Relaxed structures: amorphous Si54B35Al11 oxide

A learned potential made each cell by melting and quenching, and DFT then relaxed it at 0 K.

A cell of the glass, with its volume free (Al4B12O62Si19), relaxed in r2SCAN+rVV10:
97
Lattice="10.9216 0 0 0 10.9216 0 0 0 10.9216" pbc="T T T"
O 3.241 5.494 0.007
B 9.28 2.159 0.101
O 9.418 3.626 0.077
B 6.189 5.105 0.2
O 0.688 5.23 0.23
O 8.036 1.683 0.268
O 3.298 9.374 0.36
O 3.781 2.699 0.503
O 5.915 3.834 0.541
Si 1.922 6.23 0.571
O 7.677 8.039 0.634
B 2.009 9.771 0.636
B 6.418 8.741 0.885
B 7.808 6.659 1.07
Al 10.214 4.919 1.188
O 6.632 5.981 1.161
O 9.007 6.153 1.244
O 1.474 9.683 1.88
Si 3.506 2.539 2.147
O 1.958 6.341 2.2
O 6.014 8.882 2.156
O 2.832 1.134 2.437
Al 1.314 0.35 2.492
O 0.055 1.617 2.47
O 2.552 3.786 2.486
O 10.908 4.565 2.726
O 4.957 2.581 2.865
Si 1.533 4.969 2.989
O 5.967 0.2 3.552
Si 6.038 9.512 3.659
Si 5.576 1.683 4.055
Si 10.843 1.684 4.069
O 0.653 0.132 4.226
O 7.517 9.131 4.243
O 4.697 8.992 4.44
O 9.941 8.992 4.518
O 1.772 5.152 4.575
O 9.385 1.701 4.696
O 6.886 2.405 4.664
O 0.925 2.647 4.85
O 1.92 8.927 4.826
B 8.628 8.781 4.987
Si 0.45 9.613 5.028
O 4.475 1.564 5.227
Si 3.43 8.924 5.482
Si 8.171 2.214 5.617
Si 1.669 3.893 5.577
O 3.165 3.416 5.948
B 3.785 2.236 6.196
O 8.452 8.199 6.197
O 8.523 3.647 6.306
O 3.529 7.581 6.375
O 0.238 10.069 6.531
O 3.576 10.137 6.553
O 7.971 1.124 6.786
O 0.794 4.297 6.839
O 6.002 7.468 7.155
O 5.94 0.119 7.342
O 3.73 1.659 7.432
O 6.217 4.197 7.445
Si 7.606 7.565 7.433
Si 7.824 4.451 7.513
O 8.153 6.018 7.523
Si 4.34 0.162 7.619
Si 4.465 7.258 7.645
B 7.113 0.678 7.755
B 0.322 9.914 7.867
O 4.178 5.7 8.007
Si 0.871 4.666 8.398
O 0.889 8.8 8.418
O 1.235 6.235 8.508
O 10.734 0.017 8.597
Si 5.289 4.749 8.649
O 7.835 8.472 8.72
O 10.261 4.52 8.897
O 8.113 3.749 9
O 4.147 8.102 8.989
O 7.516 0.802 9.061
O 4.093 10.661 9.148
O 1.808 3.623 9.15
Si 0.646 7.49 9.346
O 4.582 3.519 9.45
B 9.294 3.996 9.607
O 6.127 5.555 9.805
O 10.035 7.335 9.75
Si 4.304 9.333 10.035
Al 8.825 8.5 10.128
B 7.086 1.376 10.226
Si 10.716 10.907 10.221
Al 3.021 3.903 10.29
O 5.782 1.651 10.452
O 10.397 1.526 10.676
O 1.555 7.616 10.711
O 5.797 9.218 10.712
O 9.576 9.924 10.745
O 1.324 10.582 10.651
B 5.17 2.863 10.757

A cell of the glass, with its volume free (Al4B12O62Si19), relaxed in r2SCAN+rVV10:
97
Lattice="11.0885 0 0 0 11.0885 0 0 0 11.0885" pbc="T T T"
O 2.407 4.365 0.103
Si 2.054 0.648 0.347
O 4.822 1.012 0.407
Si 0.108 7.72 0.568
O 8.31 8.992 0.639
O 9.831 6.904 0.828
B 5.875 0.268 0.857
Si 8.289 7.422 0.992
O 2.206 1.967 1.247
O 7.905 1.968 1.242
O 2.413 10.375 1.195
Si 2.298 3.561 1.503
O 8.058 4.446 1.491
B 8.365 3.193 1.685
O 0.413 8.613 1.995
O 9.702 0.118 2.221
O 5.924 11.081 2.194
O 0.905 3.936 2.261
O 3.561 3.946 2.418
O 7.664 7.025 2.394
Si 1.837 9.493 2.422
Si 8.642 1.228 2.555
O 1.463 6.183 2.746
O 9.272 2.803 2.785
Al 7.276 5.392 2.764
O 5.731 4.715 2.936
B 0.626 5.107 2.929
O 2.883 8.36 2.876
B 4.407 4.886 2.962
Al 10.513 9.992 3.155
O 1.09 10.376 3.524
O 3.932 6.03 3.577
Si 2.599 6.923 3.61
Si 6.031 0.535 3.716
O 10.643 5.207 3.715
O 7.6 1.008 3.771
O 4.991 1.736 4.137
Al 9.636 3.918 4.161
O 8.047 4.821 4.328
O 9.429 9.655 4.427
O 5.772 10.424 4.775
O 2.119 7.126 5.147
B 4.039 1.738 5.152
O 9.971 2.821 5.382
B 7.35 4.466 5.474
O 3.596 0.522 5.637
O 3.885 8.875 5.639
O 3.549 2.908 5.677
O 7.067 3.161 5.666
Si 4.56 10.301 5.854
Si 9.72 9.981 5.969
O 10.389 0.37 6.158
Si 2.962 7.782 6.376
O 10.828 8.882 6.403
O 7.103 5.399 6.459
Si 10.02 1.856 6.649
B 3.017 3.737 6.633
O 1.683 4.088 6.67
O 5.984 1.25 6.995
O 8.436 9.937 6.992
Si 7.113 2.366 7.091
O 3.862 6.635 7.075
O 10.287 5.093 7.152
O 8.555 1.766 7.361
O 8.405 7.632 7.495
O 2.051 8.464 7.509
O 4.947 10.328 7.451
O 3.84 4.349 7.568
Si 0.382 4.117 7.678
O 10.998 2.552 7.752
Si 0.49 8.718 7.822
B 8.133 8.902 7.848
B 5.346 0.451 7.915
Si 6.959 5.028 8.024
B 3.556 5.656 7.982
Al 9.627 6.491 7.952
O 6.771 3.464 8.244
O 10.929 7.446 8.575
O 0.301 10.155 8.588
O 8.293 5.576 8.984
O 6.07 5.956 9.032
O 5.16 0.945 9.149
O 7.581 9.177 9.108
O 0.751 4.643 9.19
O 2.982 5.972 9.177
B 7.229 6.221 9.753
O 2.991 0.733 10.096
Si 10.82 10.452 10.072
O 9.26 10.874 10.133
B 4.335 0.889 10.217
Si 1.798 5.436 10.15
Si 7.955 9.973 10.474
O 10.996 9.002 10.742
O 0.551 0.5 10.863
O 7.33 6.778 10.925
O 1.193 6.689 11.035
O 6.72 10.83 11.019

A cell of the glass, with its volume free (Al3B13O62Si19), relaxed in r2SCAN+rVV10:
97
Lattice="11.3041 0 0 0 11.3041 0 0 0 11.3041" pbc="T T T"
O 3.143 5.252 0.064
Si 9.046 6.121 0.136
O 4.04 1.199 0.321
O 0.331 1.695 0.446
O 7.724 1.216 0.584
O 2.372 2.897 0.669
Si 3.999 6.4 0.824
O 7.999 7.121 0.848
Si 10.595 0.501 0.923
O 5.562 5.991 0.899
Al 3.761 10.879 0.909
B 3.671 2.129 1.17
O 9.368 4.902 1.177
B 1.213 2.241 1.322
O 0.152 10.544 1.43
O 5.157 10.076 1.483
B 8.421 1.78 1.629
Si 6.772 6.622 1.787
O 9.623 1.23 2.023
O 7.948 2.917 2.198
O 3.453 6.663 2.31
O 3.936 2.318 2.449
O 2.588 11.147 2.377
Si 8.541 4.395 2.493
O 1.252 2.089 2.639
O 6.315 7.89 2.627
O 1.801 8.666 2.593
Si 1.249 10.171 2.57
O 7.327 5.436 2.753
Si 5.574 9.317 2.821
Al 2.736 1.408 3.343
Si 3.011 7.841 3.346
O 4.22 8.914 3.638
O 6.659 10.253 3.604
O 9.414 10.152 3.706
O 9.529 4.404 3.776
O 0.504 10.467 3.99
Si 7.978 10.239 4.516
B 10.553 10.231 4.487
O 2.571 7.138 4.688
O 3.17 1.006 4.925
B 9.537 3.671 4.919
O 8.439 2.889 5.233
O 8.043 0.3 5.374
O 7.868 8.939 5.482
O 10.638 3.715 5.736
O 10.389 10.085 5.826
O 4.353 5.165 6.045
O 1.034 1.738 6.09
Al 3.301 6.578 6.121
Si 8.392 1.605 6.233
Si 2.504 1.105 6.365
Si 11.143 2.555 6.757
O 4.501 7.707 6.8
O 9.848 1.578 6.986
B 5.22 4.964 6.999
Si 8.089 8.508 7.011
O 1.327 8.788 6.977
O 8.521 6.921 7.061
O 2.283 10.974 7.087
O 6.27 6.084 7.226
B 5.703 7.549 7.236
B 10.301 10.025 7.186
O 3.411 2.052 7.313
B 7.708 5.89 7.345
B 1.26 10.118 7.32
O 7.265 1.697 7.368
O 2.141 6.32 7.388
O 8.162 4.677 7.718
O 6.611 8.45 7.706
O 9.185 9.438 7.756
O 5.291 3.952 7.881
O 0.054 10.509 7.91
O 0.488 3.174 8.112
Si 1.581 7.627 8.094
Si 4.326 2.73 8.427
Si 6.957 1.664 8.951
O 0.259 7.271 9.007
O 5.353 1.67 9.081
O 2.652 8.367 9.071
B 0.064 3.761 9.256
Si 8.506 4.243 9.258
O 10.043 3.865 9.509
O 7.589 2.993 9.644
O 3.393 3.359 9.576
O 7.667 0.4 9.675
O 0.952 4.239 10.197
O 8.213 5.537 10.161
B 0.176 7.34 10.379
Si 2.459 3.991 10.687
Si 2.594 8.554 10.666
B 8.338 0.529 10.862
O 9.634 0.083 10.983
O 10.372 6.874 11.014
O 1.185 7.857 11.143
O 2.704 10.063 11.143
O 3.862 7.741 11.265

A cell of the glass, with its volume free (Al4B12O62Si19), relaxed in r2SCAN+rVV10:
97
Lattice="11.2716 0 0 0 11.2716 0 0 0 11.2716" pbc="T T T"
O 2.461 3.175 0.129
O 6.069 9.568 0.118
Si 10.701 4.902 0.222
O 9.616 6.08 0.249
O 10.092 9.112 0.196
O 0.329 11.223 0.384
O 3.93 8.192 0.52
Si 5.545 8.131 0.597
O 1.379 8.808 0.63
O 9.565 1.582 0.686
O 8.22 7.888 0.805
B 8.919 9.059 0.849
O 3.224 5.545 0.99
B 8.611 6.592 1.008
Si 2.814 9.025 1.317
O 3.155 10.592 1.367
Si 10.786 0.856 1.467
O 8.324 10.042 1.578
Al 2.139 2.382 1.701
O 10.94 4.443 1.769
B 3.972 0.256 1.955
O 7.955 5.947 2.029
O 0.575 1.87 2.076
O 5.946 7.715 2.119
O 3.473 1.481 2.211
O 5.27 11.221 2.25
Si 3.539 4.904 2.428
O 4.796 3.935 2.506
B 8.694 10.981 2.493
O 10.029 0.026 2.64
O 2.137 3.97 2.707
O 2.726 8.447 2.83
O 1.105 6.339 2.927
Si 0.66 4.784 2.968
Si 7.026 6.898 3.031
O 7.747 0.32 3.25
Si 6.164 0.567 3.46
O 5.971 2.166 3.587
B 5.181 3.254 3.701
O 3.549 6.019 3.66
Si 2.272 7.186 3.683
O 8.084 7.817 3.905
O 6.24 6.065 4.139
O 0.143 4.322 4.41
O 9.998 6.181 4.649
O 5.622 11.084 4.759
O 4.78 3.804 4.872
Al 4.935 5.511 5.089
B 10.562 5.064 5.193
Si 9.025 7.395 5.157
O 1.964 7.532 5.177
O 9.933 8.641 5.61
O 4.304 9.091 5.987
Si 5.301 10.334 6.138
O 4.029 6.418 6.449
Al 3.054 7.991 6.439
O 10.324 4.653 6.459
O 8.217 6.817 6.452
O 6.753 9.819 6.699
B 10.209 9.313 6.78
O 6.012 5.483 6.893
O 0.195 9.774 7.002
O 4.689 0.186 7.135
B 9.456 3.814 7.09
O 9.702 2.503 7.239
O 8.284 0.626 7.367
B 4.988 6.272 7.426
Si 7.562 5.766 7.457
O 8.277 4.336 7.58
O 9.203 9.499 7.7
Si 7.843 10.37 7.753
O 2.198 8.306 7.886
B 9.059 1.549 7.995
Si 1.327 9.62 8.172
O 2.31 10.9 8.183
Si 3.742 0.327 8.441
O 5.024 6.873 8.625
O 3.454 1.853 8.798
O 7.324 6.366 8.944
O 7.19 10.284 9.218
O 9.246 1.519 9.346
B 6.124 6.751 9.491
O 0.52 9.573 9.564
O 3.264 4.701 9.673
O 4.578 10.865 9.654
Al 3.752 3.018 9.981
Si 6.066 10.741 10.295
O 10.164 3.7 10.57
Si 9.137 2.437 10.673
O 5.281 2.888 10.708
B 6.447 2.25 10.825
O 7.625 2.981 10.835
O 6.005 6.988 10.803
O 6.555 0.873 10.925
O 0.891 5.38 10.944
Si 2.411 4.841 11.009
Si 0.272 9.696 11.13

A cell of the glass, with its volume free (Al4B12O62Si19), relaxed in r2SCAN+rVV10:
97
Lattice="11.2274 0 0 0 11.2274 0 0 0 11.2274" pbc="T T T"
B 9.658 2.1 0.138
Si 3.953 6.994 0.103
O 3.09 10.296 0.095
O 10.283 3.316 0.281
B 3.272 0.356 0.495
Al 9.895 8.756 0.499
O 10.222 10.41 0.675
O 5.802 3.754 1.123
O 9.434 1.341 1.249
B 9.742 0.049 1.583
O 2.606 0.752 1.632
O 1.288 3.041 1.643
Si 11.081 3.795 1.624
O 3.927 7.421 1.647
O 0.075 5.361 1.686
Al 0.322 7.023 1.692
O 10.037 7.947 2.117
O 1.659 7.795 2.35
Si 2.395 2.14 2.406
O 3.785 2.93 2.555
Si 5.237 3.613 2.645
B 2.927 7.462 2.602
O 10.154 3.36 2.891
O 9.602 10.895 2.908
O 5.099 5.019 3.435
B 9.482 8.016 3.394
O 6.246 2.694 3.529
O 8.147 8.207 3.528
O 5.961 7.419 3.686
O 3.277 6.966 3.827
O 3.791 9.874 3.814
O 1.789 1.861 3.905
B 9.126 0.231 4.054
O 7.84 0.7 4.142
Si 4.761 6.432 4.149
B 7.103 7.758 4.309
Si 9.874 3.73 4.421
O 10.339 7.784 4.434
O 9.75 5.324 4.619
Si 7.226 2.109 4.662
O 8.494 3.086 4.943
B 3.643 10.468 4.871
O 9.97 0.28 5.139
Si 1.519 2.884 5.121
O 2.622 4.08 5.068
O 11.181 3.257 5.263
Si 10.337 6.547 5.485
O 7.166 7.626 5.673
O 4.694 6.349 5.781
O 3.534 11.128 5.984
O 6.44 1.854 6.084
O 0.569 6.257 6.114
O 4.548 3.228 6.187
B 3.489 4.081 6.153
O 1.895 2.306 6.584
B 3.618 6.292 6.63
Si 10.117 0.142 6.733
B 5.313 2.258 6.724
O 9.359 6.835 6.736
Si 7.757 7.005 7.014
O 2.824 7.355 6.973
O 3.303 5.04 7.12
O 0.439 0.311 7.249
O 0.455 8.615 7.168
O 9.68 9.894 7.192
Si 1.231 7.182 7.286
O 9.282 1.301 7.506
Al 3.712 0.195 7.648
O 7.233 5.551 7.567
Si 1.169 1.625 7.843
B 10.495 8.952 7.764
O 4.871 1.573 7.899
O 7.597 8.033 8.267
O 8.95 3.745 8.426
O 0.097 2.524 8.634
O 2.522 1.232 8.692
Si 9.684 2.345 8.686
O 3.995 10.173 8.725
O 0.937 6.558 8.766
Si 7.962 4.927 8.916
O 10.115 8.394 8.951
Al 4.003 2.051 9.522
Si 8.681 7.759 9.457
O 8.829 6.135 9.565
O 1.903 8.799 9.639
O 4.463 3.626 9.916
O 6.944 4.344 10.018
Si 3.376 9.434 9.99
O 9.274 1.698 10.116
Si 1.287 7.382 10.121
O 4.367 8.219 10.37
Si 5.543 4.359 10.851
O 2.415 6.537 10.939
O 8.444 8.372 10.901
O 4.037 1.202 10.992
O 5.05 5.87 11.077
O 0.074 7.652 11.225
